Relaxed structures from a DFT study of an O vacancy holding one H in amorphous In-Zn oxide (In:Zn = 2:1)

They can include metastable forms and reference structures, such as a clean host or a free molecule. Learned potentials proposed many of the starting structures, and made any amorphous part.

A periodic cell (HIn48O95Zn24, charge +1), relaxed in r2SCAN:
168
Lattice="13.0111 0 0 0 13.0111 0 0 0 13.0111" pbc="T T T"
O 4.975 6.245 0.133
In 12.096 8.06 0.249
In 1.835 9.613 0.169
O 8.078 6.688 0.323
O 5.553 9.034 0.327
O 7.854 2.665 0.359
Zn 1.635 6.347 0.374
O 4.108 3.565 0.478
In 11.89 4.094 0.6
O 11.105 1.928 0.671
In 2.058 12.815 0.925
In 2.059 3.129 0.991
O 12.714 6.03 1.049
Zn 5.866 2.796 1.08
O 2.705 7.954 1.133
O 6.746 11.355 1.064
O 9.834 4.556 1.241
O 3.101 11.084 1.34
O 10.661 11.143 1.345
Zn 6.685 0.19 1.406
In 6.394 7.392 1.414
Zn 5.005 10.536 1.421
O 0.069 12.608 1.358
O 0.326 9.394 1.594
In 9.241 9.554 1.599
O 6.464 4.714 1.709
O 10.708 8.081 1.75
In 9.316 2.49 1.858
O 2.241 5.097 1.887
In 4.309 5.281 2.043
In 9.489 6.461 1.987
O 2.381 1.435 2.172
O 0.159 3.312 2.202
O 8.352 0.651 2.462
In 12.392 1.357 2.48
Zn 9.603 12.27 2.589
O 5.86 1.525 2.681
O 8.024 7.963 2.69
Zn 1.564 8.232 2.746
In 12.388 10.92 2.728
Zn 0.447 5.24 2.86
O 5.036 7.05 2.952
O 5.092 10.293 3.341
In 3.969 1.846 3.446
O 8.99 10.586 3.418
Zn 2.991 11.143 3.357
O 10.689 2.274 3.528
O 11.31 12.62 3.454
O 8.263 3.407 3.646
Zn 6.655 4.584 3.645
O 4.649 3.94 3.827
O 0.791 6.907 3.941
In 7.056 10.435 3.93
O 1.038 11.685 3.901
O 9.934 6.14 4.015
O 2.55 9.332 4.003
O 12.095 9.3 4.248
O 3.676 12.863 4.221
In 7.387 1.504 4.28
In 4.549 8.518 4.391
In 10.196 4.071 4.526
O 12.241 4.786 4.564
O 12.958 1.437 4.703
In 11.738 7.127 4.699
Zn 8.225 7.375 4.68
O 2.532 2.389 4.895
O 6.714 12.236 5.041
In 10.88 0.718 5.096
O 7.017 5.81 5.144
In 1.723 0.417 5.226
O 6.873 8.746 5.203
In 0.621 3.363 5.353
In 0.998 10.162 5.356
Zn 10.631 9.811 5.451
O 8.891 1.029 5.705
In 1.844 6.74 5.834
O 3.919 7.176 5.846
In 4.646 11.942 5.827
O 6.42 2.54 5.864
In 3.959 3.771 5.893
O 9.871 8.01 5.931
O 9.988 11.452 6.136
O 2.026 4.735 6.185
O 4.649 9.925 6.179
O 2.376 11.695 6.262
O 9.518 3.752 6.48
In 7.459 4.309 6.554
O 1.645 8.68 6.641
In 8.133 12.218 6.615
Zn 5.705 6.614 6.66
O 12.688 6.917 6.651
O 12.348 10.168 6.764
Zn 6.4 9.377 6.999
O 11.198 0.706 7.141
O 12.593 3.356 7.22
O 4.099 2.267 7.325
O 5.13 4.859 7.277
O 1.5 1.115 7.396
In 3.493 8.743 7.616
O 5.338 12.725 7.61
Zn -0.001 8.602 7.721
In 9.406 2.068 7.764
In 9.375 7.197 7.784
In 11.366 11.665 7.768
In 5.992 1.763 7.878
In 12.486 5.261 7.852
O 7.621 6.101 7.86
O 7.434 10.668 7.953
O 5.443 8.063 8.072
In 2.195 12.213 8.249
O 8.103 0.439 8.34
In 12.67 1.554 8.319
O 7.527 3.209 8.47
O 10.595 5.725 8.546
O 2.587 6.882 8.521
Zn 2.824 2.129 8.679
Zn 3.798 5.333 8.676
O 2.947 10.374 8.84
O 0.155 12.182 8.887
In 6.294 12.027 9.313
O 10.58 1.547 9.548
O 9.552 8.44 9.478
Zn 8.654 10.163 9.464
O 10.354 11.278 9.495
In 7.063 4.969 9.597
O 0.022 8.871 9.6
O 2.821 0.456 9.823
O 3.093 3.76 9.779
O 0.062 5.619 9.864
Zn 9.333 12.904 9.95
O 5.823 1.089 9.994
Zn 5.374 7.839 10.021
O 0.322 2.249 10.144
O 5.206 5.869 10.054
In 1.638 7.339 10.324
Zn 11.228 8.848 10.452
In 0.086 10.929 10.531
In 10.822 5.563 10.579
O 7.851 11.594 10.639
In 1.25 4.104 10.736
O 6.92 8.749 10.682
Zn 3.492 10.346 10.66
O 8.611 5.611 10.902
O 3.583 8.404 10.917
Zn 1.249 0.742 11.049
O 5.058 11.44 11.043
H 8.785 1.088 11.201
In 4.314 0.439 11.388
O 6.452 3.845 11.391
In 7.175 1.82 11.473
In 11.528 1.88 11.457
In 8.588 7.724 11.488
O 12.464 12.964 11.563
O 11.041 3.89 11.667
In 4.41 4.763 11.702
O 2.418 5.665 11.678
O 10.784 7.325 11.696
O 1.878 11.054 11.689
O 11.89 10.03 11.967
In 6.839 10.39 12.129
O 0.879 7.939 12.171
O 2.591 1.061 12.421
O 0.628 3.336 12.545
Zn 4.089 7.87 12.695
O 8.659 9.457 12.673
O 5.754 1.033 12.841
In 7.881 4.688 12.87
Zn 11.727 11.827 12.947

A periodic cell (HIn48O95Zn24, charge +1), relaxed in HSE06:
168
Lattice="13.0111 0 0 0 13.0111 0 0 0 13.0111" pbc="T T T"
O 4.978 6.261 0.156
In 12.097 8.043 0.236
In 1.806 9.622 0.176
O 8.07 6.675 0.33
O 7.86 2.679 0.356
Zn 1.643 6.347 0.372
O 5.57 9.036 0.351
O 4.1 3.594 0.466
In 11.91 4.08 0.585
O 11.102 1.938 0.663
In 2.072 3.159 1.008
O 12.72 6.015 1.036
O 6.676 11.416 0.969
In 2.064 12.844 0.958
Zn 5.847 2.802 1.08
O 2.682 7.978 1.127
O 9.853 4.56 1.23
O 3.073 11.099 1.347
Zn 6.694 0.227 1.387
In 6.405 7.405 1.426
Zn 4.994 10.557 1.41
O 10.679 11.131 1.365
O 0.082 12.634 1.385
O 0.302 9.41 1.593
In 9.259 9.539 1.595
O 6.448 4.703 1.722
O 10.703 8.062 1.713
In 9.323 2.507 1.845
O 2.257 5.109 1.903
In 9.5 6.448 1.986
O 2.454 1.47 2.149
In 4.32 5.29 2.054
O 0.166 3.299 2.184
O 8.362 0.676 2.449
In 12.37 1.368 2.471
Zn 9.597 12.272 2.586
O 5.868 1.535 2.703
O 8.049 7.92 2.693
Zn 1.536 8.253 2.746
In 12.385 10.932 2.749
Zn 0.441 5.239 2.849
O 5.04 7.058 2.95
O 5.096 10.28 3.327
O 8.905 10.603 3.341
Zn 2.986 11.148 3.363
In 3.986 1.838 3.478
O 10.692 2.287 3.523
O 11.299 12.629 3.463
O 8.285 3.418 3.638
Zn 6.654 4.569 3.658
O 4.644 3.933 3.843
O 0.775 6.911 3.937
O 1.025 11.684 3.925
O 9.975 6.134 4.008
O 2.539 9.339 4.002
In 7.029 10.43 3.974
O 3.675 12.86 4.248
In 7.423 1.526 4.271
O 12.094 9.294 4.267
In 4.527 8.526 4.374
In 10.204 4.074 4.527
O 12.253 4.764 4.559
O 12.966 1.446 4.698
In 11.748 7.115 4.715
Zn 8.227 7.369 4.684
O 2.529 2.377 4.903
In 10.902 0.747 5.089
O 6.707 12.209 5.077
In 1.718 0.42 5.242
O 7.033 5.796 5.159
O 6.876 8.742 5.213
In 0.625 3.364 5.359
In 1.004 10.167 5.368
Zn 10.674 9.769 5.536
O 8.913 0.995 5.677
In 1.841 6.743 5.803
O 3.904 7.19 5.822
O 6.475 2.529 5.872
In 3.942 3.781 5.892
In 4.641 11.946 5.853
O 9.878 7.972 5.967
O 2.033 4.747 6.139
O 4.638 9.929 6.162
O 9.981 11.405 6.179
O 2.364 11.707 6.274
O 9.513 3.724 6.47
In 7.463 4.308 6.572
Zn 5.686 6.61 6.634
O 1.65 8.669 6.621
In 8.148 12.208 6.612
O 12.702 6.901 6.653
O 12.371 10.179 6.784
Zn 6.383 9.385 7
O 11.217 0.707 7.13
O 12.628 3.383 7.232
O 4.115 2.277 7.305
O 5.111 4.867 7.258
O 1.478 1.101 7.401
In 3.488 8.737 7.602
O 5.332 12.736 7.617
Zn 0.026 8.598 7.724
In 9.396 2.061 7.755
In 9.375 7.175 7.813
In 11.377 11.679 7.772
In 5.993 1.763 7.867
In 12.501 5.273 7.879
O 7.639 6.076 7.883
O 7.413 10.68 7.952
O 5.431 8.056 8.056
O 8.105 0.448 8.312
In 12.666 1.582 8.313
In 2.174 12.202 8.258
O 7.514 3.21 8.475
O 2.594 6.903 8.541
O 10.616 5.73 8.569
Zn 2.831 2.118 8.655
Zn 3.792 5.33 8.681
O 2.953 10.368 8.812
O 0.154 12.158 8.91
In 6.287 12.034 9.309
Zn 8.657 10.171 9.442
O 10.566 1.561 9.532
O 9.539 8.436 9.481
O 10.343 11.291 9.471
In 7.07 4.962 9.612
O 0.02 8.859 9.602
O 3.049 3.761 9.737
O 2.822 0.452 9.805
O 0.076 5.611 9.874
Zn 9.312 12.905 9.931
O 5.826 1.091 9.987
Zn 5.37 7.828 10.009
O 0.304 2.24 10.149
O 5.214 5.851 10.057
In 1.658 7.334 10.342
Zn 11.227 8.822 10.447
In 0.08 10.9 10.533
In 10.81 5.551 10.593
Zn 3.482 10.334 10.638
O 7.837 11.588 10.625
In 1.254 4.097 10.735
O 6.913 8.724 10.707
O 8.611 5.608 10.914
O 3.594 8.399 10.932
Zn 1.244 0.728 11.039
O 5.047 11.443 11.01
H 8.765 1.126 11.194
In 4.317 0.428 11.372
In 11.516 1.868 11.438
O 6.454 3.861 11.404
In 7.156 1.839 11.47
In 8.581 7.719 11.504
O 12.448 12.966 11.574
O 11.088 3.882 11.654
In 4.422 4.802 11.726
O 2.429 5.663 11.673
O 10.777 7.311 11.692
O 1.862 11.003 11.666
O 11.881 10.022 11.958
In 6.836 10.385 12.117
O 0.872 7.939 12.17
O 2.597 0.992 12.402
O 0.672 3.351 12.549
Zn 4.096 7.895 12.723
O 8.637 9.444 12.692
O 5.736 1.077 12.823
In 7.864 4.691 12.883
Zn 11.736 11.813 12.956

A periodic cell (HIn48O95Zn24, net moment 1 μB), relaxed in r2SCAN:
168
Lattice="13.0111 0 0 0 13.0111 0 0 0 13.0111" pbc="T T T"
Zn 11.682 12.073 0.011
O 4.963 6.266 0.13
In 12.071 8.225 0.168
In 1.879 9.663 0.239
O 7.922 2.697 0.3
O 8.118 6.801 0.268
O 5.546 9.044 0.348
Zn 1.594 6.416 0.39
O 4.139 3.602 0.507
In 11.93 4.102 0.537
O 11.079 1.958 0.705
In 2.031 12.834 0.811
Zn 5.906 2.809 1.017
In 2.086 3.13 0.954
O 12.677 6.08 1.008
O 6.798 11.339 0.998
O 9.843 4.616 1.186
O 2.705 7.976 1.172
Zn 6.757 0.198 1.303
In 6.396 7.376 1.401
Zn 5.039 10.576 1.426
O 3.134 11.158 1.357
O 10.657 11.21 1.45
O 0.056 12.658 1.371
O 10.667 8.195 1.642
O 0.324 9.451 1.624
In 9.192 9.673 1.583
O 6.533 4.778 1.665
In 9.313 2.542 1.863
O 2.223 5.114 1.859
In 9.533 6.535 1.923
In 4.297 5.287 2.023
O 2.338 1.422 2.15
O 0.167 3.35 2.152
O 8.355 0.683 2.383
In 12.422 1.397 2.488
O 5.85 1.522 2.618
O 8.02 8.052 2.643
Zn 9.607 12.34 2.749
Zn 0.425 5.281 2.811
Zn 1.507 8.264 2.763
In 12.359 10.954 2.774
O 5.052 7.033 2.953
O 5.101 10.252 3.32
In 3.961 1.84 3.395
Zn 2.977 11.197 3.351
O 10.722 2.373 3.506
O 8.955 10.632 3.471
O 8.244 3.404 3.63
Zn 6.65 4.601 3.606
O 11.328 12.667 3.574
O 4.656 3.949 3.784
O 9.908 6.166 3.95
O 0.786 6.913 3.947
O 1.027 11.722 3.915
O 2.525 9.376 3.984
In 7.035 10.368 3.98
In 7.347 1.493 4.219
O 3.674 12.881 4.235
O 12.084 9.315 4.292
In 4.481 8.507 4.354
In 10.144 4.119 4.541
O 12.202 4.84 4.543
Zn 8.253 7.351 4.646
O 12.99 1.516 4.654
In 11.741 7.114 4.738
O 2.554 2.415 4.867
In 10.949 0.943 5.131
O 7.056 5.778 5.119
O 6.62 12.167 5.065
In 1.725 0.427 5.227
O 6.907 8.678 5.243
In 0.638 3.422 5.298
O 8.912 0.762 5.381
In 1.01 10.202 5.379
Zn 10.699 9.787 5.581
O 6.327 2.493 5.82
In 1.846 6.749 5.846
O 3.916 7.155 5.815
In 3.952 3.768 5.876
O 9.945 7.92 5.911
In 4.607 11.925 5.873
O 4.628 9.885 6.143
O 2.014 4.745 6.199
O 2.394 11.672 6.268
O 9.416 3.551 6.434
In 7.39 4.254 6.55
In 8.137 12.205 6.529
Zn 5.727 6.64 6.61
O 1.662 8.687 6.626
O 12.717 6.921 6.694
O 9.788 11.018 6.677
O 12.396 10.232 6.808
Zn 6.37 9.37 6.985
O 12.516 3.36 7.088
O 11.078 0.634 7.184
O 5.142 4.884 7.214
O 1.395 1.032 7.279
O 3.994 2.395 7.45
In 3.486 8.777 7.635
In 9.386 7.095 7.729
Zn 0.047 8.637 7.739
O 5.055 12.714 7.729
In 5.893 1.736 7.841
O 7.609 6.067 7.819
In 12.52 5.225 7.856
O 7.288 10.73 7.935
In 11.36 11.648 7.929
In 9.327 2.062 7.991
O 7.826 0.555 8.087
O 5.428 8.067 8.07
In 2.22 12.274 8.25
In 12.635 1.611 8.285
O 7.467 3.236 8.495
O 10.601 5.634 8.522
O 2.621 6.908 8.544
Zn 3.879 5.372 8.682
Zn 2.722 2.228 8.805
O 2.84 10.372 8.871
O 0.142 12.225 8.946
Zn 8.676 10.157 9.155
In 6.387 12.142 9.299
O 9.44 8.374 9.367
O 10.798 1.914 9.48
In 7.094 5.01 9.611
O 0.084 8.93 9.621
O 0.886 2.449 9.717
O 10.565 10.82 9.688
O 2.837 0.461 9.854
O 0.068 5.681 9.852
O 5.848 1.138 9.987
O 3.297 3.891 9.963
O 5.262 5.93 10.047
Zn 5.345 7.869 10.02
Zn 11.221 8.927 10.239
In 1.661 7.443 10.335
In 10.861 5.565 10.567
In 0.135 11.027 10.626
O 7.905 11.444 10.593
In 1.329 4.236 10.737
Zn 3.496 10.437 10.652
O 6.881 8.671 10.783
O 8.672 5.635 10.896
O 3.59 8.49 10.94
O 5.092 11.484 11.026
Zn 1.267 1.031 11.052
In 4.349 0.492 11.368
In 7.261 1.91 11.385
O 6.47 3.932 11.423
In 8.647 7.779 11.419
In 11.139 1.744 11.538
Zn 9.71 11.269 11.483
O 12.605 0.185 11.567
O 11.098 3.866 11.636
O 10.834 7.439 11.559
In 4.423 4.788 11.674
O 2.413 5.81 11.706
O 1.917 11.143 11.794
O 11.857 10.221 12.046
In 6.757 10.36 12.069
H 10.114 12.734 12.146
O 0.881 8.073 12.182
O 2.664 1.176 12.43
O 0.686 3.326 12.468
O 8.846 9.696 12.514
Zn 4.073 7.884 12.701
O 5.834 1.076 12.785
In 7.926 4.753 12.855

A periodic cell (HIn48O95Zn24, net moment 1 μB), relaxed in HSE06:
168
Lattice="13.0111 0 0 0 13.0111 0 0 0 13.0111" pbc="T T T"
Zn 11.712 12.074 0.019
O 4.955 6.271 0.14
In 12.067 8.22 0.148
In 1.849 9.679 0.242
O 7.914 2.721 0.306
O 8.108 6.787 0.267
Zn 1.597 6.421 0.392
O 5.567 9.036 0.365
O 4.124 3.629 0.499
In 11.944 4.095 0.532
O 11.073 1.974 0.703
O 6.705 11.401 0.909
In 2.05 12.88 0.87
Zn 5.882 2.822 1.015
In 2.089 3.172 0.982
O 12.684 6.065 1
O 9.853 4.621 1.178
O 2.681 8.005 1.164
Zn 6.759 0.236 1.281
In 6.4 7.37 1.407
Zn 5.018 10.58 1.414
O 3.098 11.17 1.361
O 0.077 12.696 1.398
O 10.681 11.2 1.456
O 10.667 8.162 1.609
O 0.299 9.473 1.617
In 9.225 9.649 1.569
O 6.513 4.789 1.681
In 9.316 2.562 1.85
O 2.232 5.132 1.884
In 9.533 6.518 1.928
In 4.302 5.293 2.028
O 2.41 1.476 2.143
O 0.164 3.341 2.15
O 8.361 0.711 2.354
In 12.389 1.412 2.497
O 5.855 1.541 2.64
O 8.046 7.994 2.64
Zn 9.595 12.345 2.734
Zn 0.41 5.285 2.807
Zn 1.472 8.287 2.758
In 12.358 10.971 2.79
O 5.044 7.042 2.947
O 5.092 10.236 3.305
In 3.981 1.84 3.439
O 8.865 10.645 3.365
Zn 2.968 11.2 3.361
O 10.709 2.374 3.517
O 8.261 3.427 3.623
Zn 6.64 4.597 3.62
O 11.318 12.68 3.565
O 4.644 3.947 3.806
O 0.759 6.924 3.942
O 1.013 11.724 3.94
O 9.94 6.158 3.954
O 2.505 9.38 3.983
In 7.003 10.366 4.006
In 7.38 1.531 4.199
In 4.45 8.514 4.333
O 12.084 9.32 4.307
O 3.668 12.879 4.258
In 10.153 4.116 4.548
O 12.211 4.821 4.547
Zn 8.252 7.345 4.64
O 12.984 1.52 4.661
In 11.741 7.105 4.754
O 2.552 2.399 4.892
In 10.942 0.93 5.133
O 7.065 5.771 5.136
O 6.606 12.119 5.101
In 1.714 0.429 5.244
O 8.911 0.7 5.304
In 0.636 3.418 5.309
O 6.926 8.685 5.251
In 1.007 10.207 5.389
Zn 10.729 9.758 5.646
O 6.373 2.491 5.824
In 1.838 6.753 5.808
O 3.898 7.168 5.79
In 3.933 3.776 5.888
O 9.961 7.897 5.944
In 4.597 11.923 5.893
O 2.021 4.76 6.148
O 4.616 9.884 6.126
O 2.386 11.68 6.278
O 9.414 3.527 6.431
In 8.137 12.213 6.527
In 7.396 4.254 6.562
Zn 5.711 6.639 6.58
O 1.665 8.678 6.606
O 9.812 11.062 6.649
O 12.73 6.91 6.691
O 12.408 10.239 6.831
Zn 6.355 9.387 6.982
O 12.56 3.395 7.115
O 11.092 0.65 7.184
O 5.129 4.894 7.199
O 1.361 1.004 7.289
O 4.014 2.405 7.455
In 3.482 8.764 7.616
In 9.386 7.074 7.747
Zn 0.073 8.634 7.74
O 5.12 12.726 7.706
In 5.908 1.735 7.83
O 7.63 6.04 7.836
In 12.535 5.248 7.881
O 7.301 10.735 7.929
In 11.358 11.664 7.934
In 9.327 2.085 8.024
O 5.421 8.065 8.05
O 7.858 0.572 8.069
In 12.634 1.648 8.286
In 2.17 12.251 8.258
O 7.464 3.242 8.501
O 10.623 5.647 8.543
O 2.625 6.923 8.563
Zn 3.886 5.379 8.69
Zn 2.748 2.212 8.821
O 2.85 10.363 8.837
O 0.131 12.183 8.976
Zn 8.664 10.142 9.164
In 6.409 12.149 9.292
O 9.423 8.355 9.369
O 10.806 1.931 9.482
In 7.1 5.005 9.624
O 0.076 8.899 9.624
O 0.9 2.43 9.729
O 10.556 10.805 9.667
O 2.853 0.436 9.828
O 0.081 5.659 9.865
O 5.863 1.129 9.979
O 3.296 3.9 9.973
O 5.276 5.923 10.049
Zn 5.35 7.865 10.005
Zn 11.202 8.91 10.224
In 1.681 7.433 10.355
In 10.857 5.556 10.582
Zn 3.491 10.421 10.625
In 0.131 10.96 10.617
O 7.901 11.427 10.588
In 1.338 4.22 10.743
O 6.884 8.66 10.795
O 8.675 5.627 10.904
O 3.602 8.481 10.946
Zn 1.276 0.981 11.04
O 5.095 11.477 10.986
In 4.363 0.468 11.35
In 7.249 1.931 11.388
O 6.464 3.947 11.431
In 8.639 7.769 11.431
In 11.144 1.744 11.538
Zn 9.709 11.264 11.474
O 12.59 0.199 11.578
O 11.136 3.861 11.631
O 10.823 7.427 11.554
In 4.419 4.808 11.678
O 2.41 5.81 11.706
O 1.902 11.08 11.748
O 11.839 10.215 12.036
In 6.748 10.356 12.058
H 10.114 12.741 12.144
O 0.871 8.077 12.18
O 2.678 1.1 12.409
O 0.72 3.345 12.488
O 8.831 9.687 12.526
Zn 4.078 7.901 12.722
O 5.817 1.12 12.767
In 7.908 4.757 12.862

A periodic cell (HIn48O95Zn24, charge -1), relaxed in r2SCAN:
168
Lattice="13.0111 0 0 0 13.0111 0 0 0 13.0111" pbc="T T T"
O 4.985 6.228 0.077
In 12.077 8.173 0.103
Zn 11.521 12.86 0.109
O 8.147 6.834 0.227
In 1.943 9.608 0.227
Zn 1.589 6.374 0.348
O 5.533 9.041 0.327
In 11.927 3.979 0.424
O 10.878 1.825 0.513
O 7.682 2.793 0.508
O 4.194 3.609 0.53
In 1.813 12.816 0.548
Zn 5.763 2.585 0.941
In 2.118 3.096 0.904
O 12.674 6 0.923
O 9.858 4.553 1.148
O 6.798 11.276 1.068
O 2.718 7.915 1.153
O 3.059 11.238 1.3
O 10.642 11.314 1.294
Zn 6.746 0.128 1.356
In 6.417 7.384 1.434
Zn 4.959 10.578 1.38
O 12.981 12.772 1.523
O 10.719 8.153 1.634
O 0.328 9.474 1.557
In 9.267 9.653 1.568
O 2.229 5.065 1.829
O 6.643 5.186 1.784
In 9.268 2.531 1.859
In 9.542 6.492 1.87
In 4.308 5.329 2.013
O 2.264 1.367 2.076
O 0.119 3.319 2.063
O 8.321 0.67 2.453
O 5.786 1.443 2.623
O 8.072 8.059 2.617
In 12.518 1.429 2.666
Zn 0.39 5.263 2.729
Zn 1.5 8.281 2.726
In 12.343 10.985 2.672
Zn 9.612 12.334 2.66
O 4.949 7.141 2.913
In 3.877 1.807 3.329
O 5.07 10.351 3.288
Zn 2.888 11.298 3.274
O 8.984 10.632 3.425
O 10.698 2.304 3.491
O 8.223 3.395 3.635
Zn 6.668 4.621 3.613
O 11.27 12.589 3.614
O 4.669 3.934 3.721
O 9.933 6.156 3.906
O 0.776 6.913 3.877
O 2.497 9.443 3.918
In 7.029 10.462 3.868
O 0.978 11.772 3.923
In 7.302 1.495 4.248
O 12.081 9.331 4.22
In 4.459 8.604 4.32
O 3.633 12.899 4.258
In 10.168 4.105 4.492
O 12.233 4.808 4.456
Zn 8.245 7.421 4.591
In 11.733 7.146 4.661
O 12.949 1.52 4.756
O 2.523 2.411 4.833
O 6.657 12.257 5.012
O 7.037 5.86 5.103
In 10.886 0.82 5.153
O 6.918 8.789 5.164
In 1.705 0.432 5.288
In 0.652 3.455 5.305
In 0.984 10.221 5.333
Zn 10.675 9.844 5.473
O 8.868 1.006 5.616
O 6.289 2.548 5.804
In 3.995 3.733 5.821
In 1.85 6.76 5.774
O 3.911 7.228 5.778
O 9.921 7.976 5.852
In 4.594 11.965 5.872
O 2.077 4.765 6.125
O 4.643 9.933 6.116
O 2.372 11.677 6.297
O 9.432 3.725 6.405
O 9.89 11.267 6.406
In 7.38 4.316 6.515
Zn 5.706 6.668 6.557
O 12.716 6.928 6.603
O 1.66 8.696 6.558
In 8.104 12.228 6.551
O 12.38 10.226 6.771
Zn 6.396 9.41 6.936
O 12.553 3.421 7.083
O 11.139 0.627 7.19
O 5.13 4.903 7.155
O 1.358 1.017 7.324
O 3.998 2.359 7.397
In 3.493 8.766 7.572
In 9.364 7.128 7.669
Zn 0.056 8.639 7.687
O 5.215 12.711 7.684
In 9.304 2.065 7.777
In 12.512 5.285 7.832
O 7.603 6.086 7.813
In 5.906 1.75 7.855
O 7.377 10.705 7.934
In 11.357 11.632 7.915
O 5.455 8.09 8.009
O 7.856 0.543 8.148
In 12.588 1.684 8.294
In 2.1 12.212 8.297
O 7.452 3.244 8.417
O 10.6 5.696 8.475
O 2.627 6.9 8.486
Zn 3.883 5.373 8.633
Zn 2.717 2.184 8.742
O 2.893 10.349 8.817
O 0.079 12.202 9.052
O 10.722 2.093 9.33
Zn 8.646 10.122 9.291
In 6.487 12.161 9.323
O 9.454 8.333 9.358
In 7.106 4.978 9.589
O 0.124 8.862 9.56
O 10.524 10.785 9.601
O 0.909 2.476 9.665
O 2.844 0.443 9.813
O 0.072 5.693 9.82
O 3.31 3.886 9.908
O 5.873 1.155 9.998
O 5.283 5.92 9.995
Zn 5.405 7.859 9.957
Zn 11.268 8.886 10.175
In 1.675 7.453 10.285
In 10.828 5.571 10.512
Zn 3.585 10.363 10.582
In 1.338 4.256 10.681
O 6.923 8.704 10.731
O 7.965 11.466 10.671
In 0.138 11.065 10.797
O 8.641 5.591 10.89
O 3.647 8.421 10.879
Zn 1.272 1.167 11.035
O 5.142 11.456 10.985
In 4.361 0.444 11.314
In 10.087 2.046 11.334
In 7.317 1.884 11.41
O 6.444 3.897 11.405
In 8.662 7.75 11.388
O 11.106 3.87 11.542
O 10.823 7.375 11.539
In 4.423 4.776 11.619
Zn 9.958 11.101 11.594
O 2.435 5.795 11.668
O 2.052 10.979 11.721
H 10.346 12.739 11.838
O 11.73 10.01 11.882
O 0.148 12.907 11.933
In 6.8 10.361 12.087
O 0.909 8.037 12.159
O 2.761 1.235 12.396
O 0.743 3.303 12.408
O 8.855 9.651 12.527
O 5.896 0.936 12.747
Zn 4.104 7.844 12.654
In 7.767 4.793 12.909
